Relaxed structures from a DFT study of interstitial Cu at the coherent twin boundary on (111) in GaAs (F-43m); a rotation twin

They can include metastable forms, forms that only their symmetry keeps from distorting, and reference structures, such as a clean host or a free molecule. Many lattices were held, and may come from another functional. Learned potentials proposed many of the starting structures, and made any amorphous part.

A periodic cell with the fault and a point defect at one site (120 As, 1 Cu and 120 Ga atoms, charge +1), relaxed in r2SCAN:
241
Lattice="12.0318 -6.9465 0 0 13.8931 0 0 0 32.7749" pbc="T T T"
As 6.014 -3.473 2.427
As 10.022 -3.466 2.421
As 0.001 0 2.438
As 4.021 0 2.421
As 8.022 -0.001 2.438
As 2.011 3.48 2.421
As 6.02 3.474 2.427
As 10.023 3.465 2.422
As 0.001 6.943 2.428
As 4.012 6.946 2.438
As 8.013 6.946 2.421
As 2.01 10.412 2.422
Ga 8.022 -4.631 3.226
Ga 2.02 -1.166 3.218
Ga 6.019 -1.162 3.249
Ga 10.03 -1.155 3.249
Ga 0.001 2.331 3.217
Ga 4.013 2.315 3.226
Ga 8.019 2.315 3.249
Ga 2.004 5.791 3.249
Ga 6.016 5.785 3.249
Ga 10.014 5.781 3.217
Ga 0.001 9.261 3.226
Ga 4.015 9.262 3.249
As 7.979 -4.608 5.686
As 2.075 -1.195 5.688
As 6.019 -1.155 5.71
As 10.022 -1.159 5.71
As 4.055 2.34 5.685
As 8.025 2.31 5.71
As 0.002 2.395 5.688
As 2.012 5.788 5.71
As 6.015 5.792 5.71
As 9.959 5.75 5.688
As 0.001 9.213 5.686
As 4.008 9.256 5.71
Cu 0.001 0 5.972
Ga 9.931 -5.733 6.571
Ga 4.078 -2.355 6.605
Ga 8.021 -2.305 6.553
Ga 10.019 1.15 6.553
Ga 2.105 1.215 6.57
Ga 6.028 1.152 6.553
Ga 4.014 4.642 6.553
Ga 7.957 4.592 6.605
Ga 0.001 4.708 6.605
Ga 2.015 8.097 6.553
Ga 6.006 8.099 6.553
Ga 0.001 11.466 6.571
As 8.022 -2.318 9.017
As 2.017 1.162 9.024
As 6.016 1.155 9.016
As 10.027 1.155 9.016
As 0 4.637 9.048
As 4.011 4.629 9.017
As 8.015 4.624 9.048
As 2.006 8.102 9.016
As 6.017 8.102 9.017
As 10.016 8.108 9.024
As 0 11.562 9.024
As 4.018 11.571 9.048
Ga 0 2.312 9.839
Ga 10.027 5.787 9.84
Ga 2.005 12.733 9.839
Ga 6.026 -1.155 9.852
Ga 10.017 -1.154 9.852
Ga 4.022 2.32 9.854
Ga 8.021 2.302 9.852
Ga 2.015 5.792 9.852
Ga 6.007 5.791 9.852
Ga 0 9.246 9.854
Ga 4.011 9.248 9.852
Ga 8.01 9.266 9.855
As 6.018 -1.159 12.297
As 10.025 -1.158 12.298
As 0 2.312 12.288
As 4.013 2.315 12.298
As 8.02 2.311 12.297
As 2.007 5.789 12.298
As 6.014 5.788 12.298
As 10.028 5.787 12.288
As 0 9.257 12.298
As 4.012 9.258 12.298
As 8.019 9.262 12.298
As 2.004 12.734 12.288
Ga 10.027 -3.475 13.112
Ga 4.011 -0.002 13.111
Ga 8.021 -0.002 13.121
Ga 2.005 3.472 13.112
Ga 6.017 3.473 13.118
Ga 10.025 3.471 13.111
Ga 0 6.942 13.118
Ga 4.011 6.944 13.121
Ga 8.021 6.944 13.112
Ga 2.005 10.417 13.111
Ga 6.014 10.419 13.118
Ga 0 13.891 13.112
As 6.015 -3.473 15.567
As 10.027 -3.474 15.562
As 0 -0.001 15.562
As 4.01 -0.001 15.562
As 8.021 -0.001 15.569
As 2.004 3.472 15.562
As 6.016 3.473 15.567
As 10.026 3.474 15.562
As 0 6.945 15.566
As 4.011 6.946 15.569
As 8.022 6.946 15.562
As 2.005 10.42 15.561
Ga 10.026 -5.789 16.381
Ga 4.009 -2.316 16.382
Ga 8.022 -2.317 16.383
Ga 2.005 1.157 16.381
Ga 6.014 1.157 16.383
Ga 10.026 1.158 16.383
Ga -0.001 4.629 16.383
Ga 4.009 4.63 16.383
Ga 8.022 4.631 16.382
Ga 2.004 8.105 16.383
Ga 6.017 8.104 16.383
Ga -0.001 11.577 16.381
As 10.026 -5.788 18.833
As 4.01 -2.314 18.833
As 8.021 -2.314 18.834
As 2.005 1.159 18.832
As 6.015 1.159 18.834
As 10.026 1.159 18.834
As 0 4.632 18.834
As 4.01 4.632 18.834
As 8.021 4.633 18.834
As 2.005 8.106 18.834
As 6.016 8.106 18.834
As 0 11.578 18.832
Ga 8.021 -4.63 19.65
Ga 2.004 -1.156 19.649
Ga 6.015 -1.157 19.649
Ga 10.026 -1.157 19.649
Ga -0.001 2.316 19.649
Ga 4.01 2.317 19.65
Ga 8.021 2.317 19.649
Ga 2.004 5.79 19.649
Ga 6.016 5.79 19.649
Ga 10.027 5.79 19.649
Ga -0.001 9.263 19.65
Ga 4.01 9.264 19.649
As 8.021 -4.629 22.101
As 2.005 -1.156 22.101
As 6.015 -1.155 22.101
As 10.026 -1.156 22.101
As 0 2.317 22.101
As 4.01 2.318 22.101
As 8.021 2.318 22.101
As 2.005 5.791 22.101
As 6.016 5.791 22.101
As 10.026 5.791 22.101
As 0 9.264 22.101
As 4.01 9.264 22.101
Ga 6.015 -3.471 22.921
Ga 10.026 -3.472 22.922
Ga -0.001 0.002 22.921
Ga 4.01 0.002 22.921
Ga 8.02 0.002 22.921
Ga 2.005 3.475 22.921
Ga 6.015 3.475 22.921
Ga 10.026 3.475 22.921
Ga -0.001 6.948 22.921
Ga 4.01 6.949 22.921
Ga 8.021 6.949 22.922
Ga 2.004 10.422 22.921
As 6.016 -3.471 25.39
As 10.026 -3.471 25.39
As 0 0.002 25.389
As 4.01 0.003 25.389
As 8.021 0.002 25.389
As 2.005 3.475 25.39
As 6.016 3.476 25.39
As 10.027 3.476 25.39
As 0 6.949 25.39
As 4.01 6.949 25.389
As 8.021 6.949 25.39
As 2.005 10.422 25.389
Ga 8.021 -4.628 26.206
Ga 2.005 -1.155 26.204
Ga 6.016 -1.155 26.204
Ga 10.026 -1.155 26.204
Ga 0 2.318 26.205
Ga 4.011 2.318 26.206
Ga 8.022 2.318 26.204
Ga 2.006 5.791 26.204
Ga 6.016 5.791 26.204
Ga 10.027 5.791 26.205
Ga 0 9.264 26.206
Ga 4.01 9.264 26.204
As 8.021 -4.629 28.662
As 2.004 -1.156 28.66
As 6.015 -1.156 28.659
As 10.026 -1.157 28.659
As 0 2.317 28.66
As 4.01 2.317 28.662
As 8.022 2.317 28.659
As 2.005 5.79 28.659
As 6.016 5.791 28.659
As 10.026 5.791 28.66
As 0 9.263 28.662
As 4.009 9.264 28.659
Ga 10.027 -5.787 29.472
Ga 4.011 -2.314 29.469
Ga 8.02 -2.313 29.471
Ga 2.004 1.159 29.472
Ga 6.017 1.16 29.471
Ga 10.026 1.158 29.471
Ga 0 4.633 29.469
Ga 4.012 4.633 29.471
Ga 8.021 4.632 29.469
Ga 2.006 8.105 29.471
Ga 6.014 8.106 29.471
Ga 0 11.58 29.472
As 10.026 -5.788 31.933
As 4.011 -2.315 31.928
As 8.019 -2.313 31.93
As 2.006 1.159 31.933
As 6.02 1.159 31.93
As 10.026 1.155 31.931
As 0 4.631 31.928
As 4.013 4.634 31.93
As 8.021 4.631 31.928
As 2.007 8.101 31.931
As 6.013 8.105 31.93
As 0 11.577 31.933
Ga 6.015 -3.472 32.741
Ga 10.025 -3.469 32.736
Ga 0 0 32.741
Ga 4.015 0.001 32.736
Ga 8.022 0 32.749
Ga 2.008 3.477 32.736
Ga 6.018 3.474 32.74
Ga 10.025 3.47 32.736
Ga 0.001 6.945 32.741
Ga 4.011 6.947 32.75
Ga 8.018 6.947 32.736
Ga 2.008 10.417 32.736

A periodic cell with the fault and a point defect at one site (120 As, 1 Cu and 120 Ga atoms, charge +1), relaxed in r2SCAN:
241
Lattice="12.0318 -6.9465 0 0 13.8931 0 0 0 32.7749" pbc="T T T"
As 6.016 -3.473 2.428
As 10.025 -3.473 2.431
As 0 -0.001 2.43
As 4.011 -0.001 2.431
As 8.018 0.002 2.43
As 2.006 3.473 2.429
As 6.017 3.474 2.43
As 10.027 3.473 2.428
As 0 6.948 2.43
As 4.012 6.948 2.431
As 8.025 6.948 2.43
As 2.005 10.416 2.43
Ga 8.02 -4.629 3.243
Ga 6.016 -1.16 3.242
Ga 10.024 -1.155 3.235
Ga 0 2.316 3.237
Ga 4.012 2.316 3.237
Ga 8.024 2.317 3.242
Ga 12.03 2.316 3.242
Ga 2.006 5.79 3.237
Ga 6.02 5.791 3.235
Ga 10.028 5.787 3.242
Ga 4.014 9.263 3.242
Ga 2.006 12.732 3.235
As 8.018 -4.628 5.703
As 6.015 -1.162 5.703
As 10.016 -1.151 5.695
As 0 2.316 5.699
As 4.011 2.315 5.698
As 8.025 2.319 5.703
As 12.028 2.317 5.703
As 2.006 5.789 5.698
As 6.027 5.795 5.695
As 10.028 5.784 5.703
As 4.015 9.264 5.703
As 2.006 12.724 5.695
Ga 4.011 -2.316 6.527
Ga 8.022 -2.314 6.527
Ga 12.022 -2.308 6.494
Ga 2.006 1.146 6.494
Ga 6.019 1.157 6.503
Ga 10.027 1.157 6.527
Ga 4.022 4.638 6.493
Ga 8.022 4.632 6.527
Ga 2.006 8.108 6.503
Ga 6.017 8.104 6.527
Ga 10.025 8.103 6.503
Ga 0.002 11.578 6.527
As 4.016 -2.315 9.003
As 8.018 -2.32 9.003
As 11.967 -2.277 8.977
As 2.006 1.083 8.977
As 6.06 1.133 8.978
As 10.029 1.162 9.003
As 8.024 4.627 9.003
As 12.026 4.631 9.003
As 4.075 4.669 8.976
As 6.013 8.11 9.003
As 9.984 8.08 8.977
As 2.006 8.155 8.977
Cu 2.005 3.474 9.267
Ga 8.012 -4.627 9.842
Ga 6.016 -1.168 9.842
Ga 8.031 2.32 9.842
Ga 12.023 2.321 9.842
Ga 10.026 5.778 9.842
Ga 4.019 9.269 9.842
Ga 11.933 -4.688 9.859
Ga 9.959 -1.12 9.891
Ga 4.11 2.258 9.859
Ga 6.082 5.827 9.891
Ga 2.005 5.904 9.859
Ga 2.004 12.658 9.891
As 12.021 -4.637 12.3
As 2.005 -1.158 12.322
As 6.019 -1.16 12.29
As 10.026 -1.157 12.322
As 4.022 2.31 12.3
As 8.025 2.314 12.29
As 2.005 5.802 12.3
As 6.016 5.789 12.322
As 10.023 5.787 12.29
As 0 9.266 12.29
As 4.011 9.266 12.29
As 8.018 9.26 12.29
Ga 6.016 -3.473 13.118
Ga 10.015 -3.48 13.125
Ga 4.021 -0.006 13.125
Ga 8.014 0.004 13.125
Ga 2.005 3.474 13.098
Ga 6.027 3.467 13.126
Ga 10.026 3.474 13.117
Ga 12.02 6.94 13.126
Ga -0.001 6.96 13.126
Ga 4.01 6.96 13.125
Ga 8.028 6.951 13.125
Ga 2.005 10.412 13.125
As 6.016 -3.473 15.566
As 10.025 -3.475 15.572
As 4.013 -0.001 15.572
As 8.019 0.001 15.572
As 2.005 3.474 15.552
As 6.017 3.472 15.572
As 10.027 3.474 15.566
As 0 6.949 15.572
As 4.01 6.949 15.572
As 8.023 6.948 15.572
As 12.03 6.946 15.572
As 2.005 10.418 15.572
Ga 10.026 -5.789 16.394
Ga 8.019 -2.315 16.39
Ga 2.005 1.159 16.383
Ga 6.016 1.158 16.394
Ga 10.025 1.16 16.39
Ga 0.001 4.63 16.383
Ga 4.009 4.631 16.383
Ga 8.023 4.631 16.39
Ga 2.005 8.105 16.394
Ga 6.017 8.106 16.39
Ga -0.001 11.576 16.39
Ga 4.011 11.576 16.39
As 10.027 -5.789 18.842
As 4.011 -2.315 18.839
As 8.021 -2.315 18.839
As 2.005 1.16 18.834
As 6.016 1.158 18.842
As 10.026 1.158 18.839
As 0.001 4.631 18.834
As 4.009 4.63 18.834
As 8.022 4.631 18.839
As 2.005 8.104 18.842
As 6.016 8.105 18.839
As 0 11.578 18.839
Ga 8.02 -4.631 19.657
Ga 2.005 -1.156 19.654
Ga 6.016 -1.158 19.657
Ga 10.027 -1.158 19.654
Ga 0 2.316 19.655
Ga 4.01 2.316 19.656
Ga 8.021 2.316 19.657
Ga 2.005 5.788 19.655
Ga 6.015 5.788 19.654
Ga 10.026 5.788 19.657
Ga -0.001 9.262 19.657
Ga 4.011 9.262 19.657
As 8.021 -4.631 22.106
As 2.005 -1.156 22.104
As 6.016 -1.157 22.106
As 10.027 -1.158 22.104
As 0.001 2.316 22.105
As 4.01 2.316 22.105
As 8.021 2.316 22.107
As 2.005 5.789 22.105
As 6.015 5.789 22.104
As 10.027 5.789 22.107
As 0 9.263 22.106
As 4.011 9.263 22.107
Ga 6.016 -3.473 22.929
Ga 10.027 -3.473 22.927
Ga 0 0.001 22.927
Ga 4.01 0.001 22.927
Ga 8.022 0 22.927
Ga 2.005 3.474 22.928
Ga 6.015 3.474 22.927
Ga 10.026 3.474 22.929
Ga 0 6.947 22.927
Ga 4.01 6.947 22.927
Ga 8.02 6.946 22.927
Ga 2.005 10.421 22.927
As 6.017 -3.472 25.395
As 10.027 -3.472 25.394
As 0.001 0.001 25.394
As 4.011 0.001 25.394
As 8.022 0.001 25.393
As 2.006 3.474 25.394
As 6.016 3.474 25.394
As 10.027 3.474 25.394
As 0.001 6.947 25.394
As 4.011 6.947 25.393
As 8.021 6.947 25.394
As 2.006 10.421 25.393
Ga 8.022 -4.63 26.211
Ga 2.006 -1.156 26.211
Ga 6.017 -1.156 26.211
Ga 10.028 -1.157 26.21
Ga 0.001 2.317 26.211
Ga 4.011 2.317 26.211
Ga 8.022 2.317 26.211
Ga 2.006 5.79 26.211
Ga 6.017 5.79 26.211
Ga 10.027 5.79 26.21
Ga 0.001 9.263 26.211
Ga 4.011 9.263 26.21
As 8.021 -4.631 28.664
As 2.005 -1.157 28.664
As 6.016 -1.157 28.664
As 10.027 -1.157 28.664
As 0 2.316 28.664
As 4.01 2.316 28.664
As 8.021 2.316 28.664
As 2.005 5.789 28.664
As 6.016 5.789 28.664
As 10.027 5.789 28.664
As 0 9.262 28.664
As 4.011 9.262 28.664
Ga 10.027 -5.788 29.476
Ga 4.011 -2.315 29.476
Ga 8.022 -2.315 29.477
Ga 2.006 1.158 29.477
Ga 6.016 1.158 29.476
Ga 10.027 1.158 29.476
Ga 0 4.632 29.477
Ga 4.011 4.631 29.477
Ga 8.022 4.632 29.477
Ga 2.006 8.104 29.476
Ga 6.016 8.105 29.476
Ga 0.001 11.578 29.476
As 10.027 -5.788 31.934
As 4.01 -2.316 31.934
As 8.022 -2.315 31.934
As 2.006 1.157 31.935
As 6.015 1.158 31.933
As 10.026 1.158 31.934
As 0 4.631 31.934
As 4.011 4.631 31.935
As 8.022 4.632 31.934
As 2.006 8.104 31.934
As 6.017 8.104 31.934
As 0.001 11.577 31.934
Ga 6.017 -3.473 32.743
Ga 10.027 -3.473 32.746
Ga 0 0 32.745
Ga 4.011 0 32.746
Ga 8.021 0.001 32.746
Ga 2.006 3.473 32.745
Ga 6.017 3.473 32.745
Ga 10.027 3.473 32.744
Ga 0 6.947 32.745
Ga 4.011 6.947 32.746
Ga 8.023 6.947 32.746
Ga 2.006 10.419 32.746

A periodic cell with the fault and a point defect at one site (120 As, 1 Cu and 120 Ga atoms, charge +1), relaxed in r2SCAN:
241
Lattice="12.0318 -6.9465 0 0 13.8931 0 0 0 32.7749" pbc="T T T"
As 9.988 -3.436 2.423
As 4.019 -0.007 2.428
As 8.019 0.006 2.434
As 12.027 0.018 2.435
As 2.007 3.521 2.367
As 6.053 3.511 2.422
As 10.028 3.473 2.432
As 12.021 6.94 2.428
As 4.012 6.966 2.435
As 8.021 6.953 2.433
As 2.003 10.436 2.44
As 6.012 10.42 2.431
Ga 11.942 -4.636 3.201
Ga 4.102 2.309 3.201
Ga 10.015 5.784 3.25
Ga 6.026 -1.164 3.25
Ga 2.004 -1.142 3.263
Ga 10.027 -1.129 3.267
Ga 8.031 2.315 3.258
Ga 2.005 5.828 3.252
Ga 6.013 5.818 3.267
Ga 0.002 9.277 3.261
Ga 4.007 9.278 3.26
Ga 8.01 9.262 3.258
Cu 2 2.57 4.581
As 6.016 -1.199 5.706
As 10.017 -1.145 5.719
As 8.023 2.314 5.712
As 10.024 5.748 5.705
As 2.004 5.775 5.713
As 6.023 5.801 5.718
As 0.002 9.256 5.715
As 4.005 9.255 5.714
As 8.016 9.26 5.712
As 2.004 12.723 5.72
As 11.954 -4.626 5.76
As 4.085 2.321 5.757
Ga 2.004 8.1 6.549
Ga 8.031 -2.325 6.556
Ga 12.013 -2.288 6.567
Ga 2.005 1.101 6.631
Ga 6.089 1.08 6.569
Ga 10.03 1.165 6.553
Ga 8.009 4.622 6.555
Ga 4.028 4.658 6.567
Ga 9.951 8.026 6.569
Ga 6.011 8.112 6.552
Ga 0.003 11.562 6.556
Ga 4.006 11.561 6.556
As 4.01 -2.314 9.017
As 8.022 -2.314 9.017
As 12.029 -2.302 9.025
As 6.02 1.155 9.023
As 10.027 1.163 9.016
As 4.011 4.644 9.025
As 8.019 4.633 9.017
As 2.005 8.107 9.012
As 6.014 8.109 9.015
As 10.021 8.101 9.023
As -0.001 11.579 9.017
As 2.004 1.167 9.061
Ga 8.014 -4.627 9.843
Ga 12.017 -4.616 9.844
Ga 6.015 -1.162 9.846
Ga 10.021 -1.149 9.845
Ga 4.022 2.331 9.844
Ga 8.026 2.32 9.843
Ga 2.004 5.799 9.848
Ga 6.02 5.797 9.846
Ga 10.025 5.784 9.846
Ga 0.001 9.263 9.841
Ga 4.009 9.263 9.841
Ga 2.004 12.725 9.849
As 8.021 -4.628 12.291
As 12.028 -4.627 12.291
As 2.005 -1.156 12.294
As 6.016 -1.157 12.292
As 10.026 -1.153 12.292
As 4.014 2.32 12.291
As 8.021 2.318 12.291
As 2.005 5.794 12.293
As 6.017 5.793 12.292
As 10.026 5.79 12.292
As 0.001 9.265 12.289
As 4.01 9.265 12.289
Ga 12.03 -6.944 13.109
Ga 6.015 -3.472 13.11
Ga 10.024 -3.468 13.111
Ga 4.012 0.003 13.108
Ga 8.02 0.003 13.111
Ga 2.005 3.477 13.106
Ga 6.018 3.478 13.112
Ga 10.027 3.474 13.11
Ga 8.022 6.95 13.111
Ga -0.001 6.951 13.111
Ga 4.012 6.951 13.11
Ga 2.005 10.42 13.111
As 6.017 -3.472 15.56
As 10.027 -3.471 15.561
As 0.001 0.002 15.559
As 4.012 0.002 15.559
As 8.022 0.002 15.561
As 2.006 3.475 15.557
As 6.018 3.476 15.561
As 10.028 3.475 15.56
As 0.001 6.949 15.561
As 4.012 6.949 15.56
As 8.023 6.949 15.561
As 2.006 10.421 15.56
Ga 10.028 -5.787 16.378
Ga 4.011 -2.314 16.377
Ga 8.021 -2.313 16.378
Ga 2.006 1.16 16.376
Ga 6.016 1.16 16.378
Ga 10.027 1.159 16.378
Ga 0.001 4.633 16.376
Ga 4.011 4.633 16.377
Ga 8.023 4.633 16.378
Ga 2.006 8.106 16.378
Ga 6.017 8.106 16.378
Ga 0.001 11.579 16.377
As 10.028 -5.788 18.83
As 4.012 -2.315 18.829
As 8.022 -2.315 18.83
As 2.007 1.158 18.829
As 6.017 1.159 18.83
As 10.027 1.158 18.83
As 0.002 4.631 18.829
As 4.012 4.631 18.829
As 8.023 4.632 18.83
As 2.007 8.104 18.83
As 6.018 8.105 18.83
As 0.002 11.578 18.829
Ga 8.022 -4.631 19.645
Ga 2.006 -1.158 19.645
Ga 6.016 -1.158 19.645
Ga 10.028 -1.158 19.645
Ga 0.002 2.316 19.645
Ga 4.012 2.316 19.645
Ga 8.022 2.316 19.645
Ga 2.006 5.788 19.645
Ga 6.017 5.789 19.645
Ga 10.028 5.789 19.645
Ga 0.001 9.262 19.645
Ga 4.012 9.262 19.644
As 8.023 -4.633 22.098
As 6.017 -1.159 22.098
As 10.028 -1.16 22.098
As 0.002 2.314 22.098
As 4.012 2.314 22.098
As 8.023 2.314 22.098
As 2.007 5.787 22.098
As 6.018 5.787 22.098
As 10.028 5.786 22.098
As 0.001 9.26 22.098
As 4.013 9.26 22.097
As 2.007 12.733 22.098
Ga 10.028 -3.476 22.917
Ga 0.001 -0.002 22.916
Ga 4.011 -0.002 22.917
Ga 8.022 -0.002 22.917
Ga 2.006 3.471 22.918
Ga 6.017 3.471 22.917
Ga 10.028 3.471 22.918
Ga 0.001 6.944 22.916
Ga 4.012 6.944 22.917
Ga 8.023 6.944 22.917
Ga 2.007 10.416 22.917
Ga 6.017 10.418 22.917
As 10.027 -3.477 25.387
As 4.011 -0.003 25.387
As 8.022 -0.003 25.387
As 2.006 3.471 25.388
As 6.018 3.47 25.387
As 10.028 3.47 25.388
As 0.001 6.943 25.387
As 4.012 6.943 25.387
As 8.023 6.943 25.387
As 2.007 10.414 25.386
As 6.017 10.417 25.387
As 0.002 13.89 25.386
Ga 6.017 -1.161 26.201
Ga 10.028 -1.161 26.2
Ga 0.001 2.312 26.201
Ga 4.013 2.313 26.201
Ga 8.023 2.312 26.202
Ga 2.007 5.787 26.202
Ga 6.018 5.785 26.201
Ga 10.029 5.786 26.202
Ga 0.002 9.258 26.203
Ga 4.013 9.258 26.202
Ga 8.022 9.259 26.202
Ga 2.006 12.73 26.198
As 6.015 -1.161 28.658
As 10.024 -1.16 28.657
As -0.001 2.313 28.658
As 4.011 2.312 28.659
As 8.022 2.312 28.659
As 2.005 5.788 28.659
As 6.018 5.786 28.657
As 10.027 5.786 28.658
As -0.001 9.258 28.66
As 4.011 9.257 28.659
As 8.021 9.259 28.659
As 2.005 12.725 28.654
Ga 8.019 -2.319 29.469
Ga 12.03 -2.316 29.464
Ga 2.005 1.147 29.455
Ga 6.017 1.155 29.47
Ga 10.027 1.154 29.472
Ga 4.013 4.63 29.464
Ga 8.023 4.628 29.469
Ga 2.005 8.103 29.473
Ga 6.016 8.101 29.471
Ga 10.026 8.101 29.469
Ga -0.001 11.573 29.471
Ga 4.012 11.573 29.47
As 8.015 -2.317 31.929
As 12.024 -2.312 31.928
As 2.004 1.121 31.918
As 6.019 1.155 31.931
As 10.026 1.152 31.931
As 4.016 4.635 31.928
As 8.025 4.63 31.929
As 12.028 4.623 31.931
As 2.004 8.108 31.935
As 6.014 8.099 31.931
As 10.021 8.102 31.931
As 4.011 11.569 31.931
Ga 2.004 3.443 32.648
Ga 10.019 -3.475 32.736
Ga 4.022 -0.011 32.741
Ga 8.023 -0.003 32.748
Ga 6.022 3.472 32.735
Ga 10.025 3.466 32.748
Ga 8.017 6.944 32.748
Ga 12.018 6.936 32.741
Ga 6.015 10.413 32.747
Ga 0.003 6.952 32.75
Ga 4.006 6.952 32.751
Ga 2.004 10.423 32.754
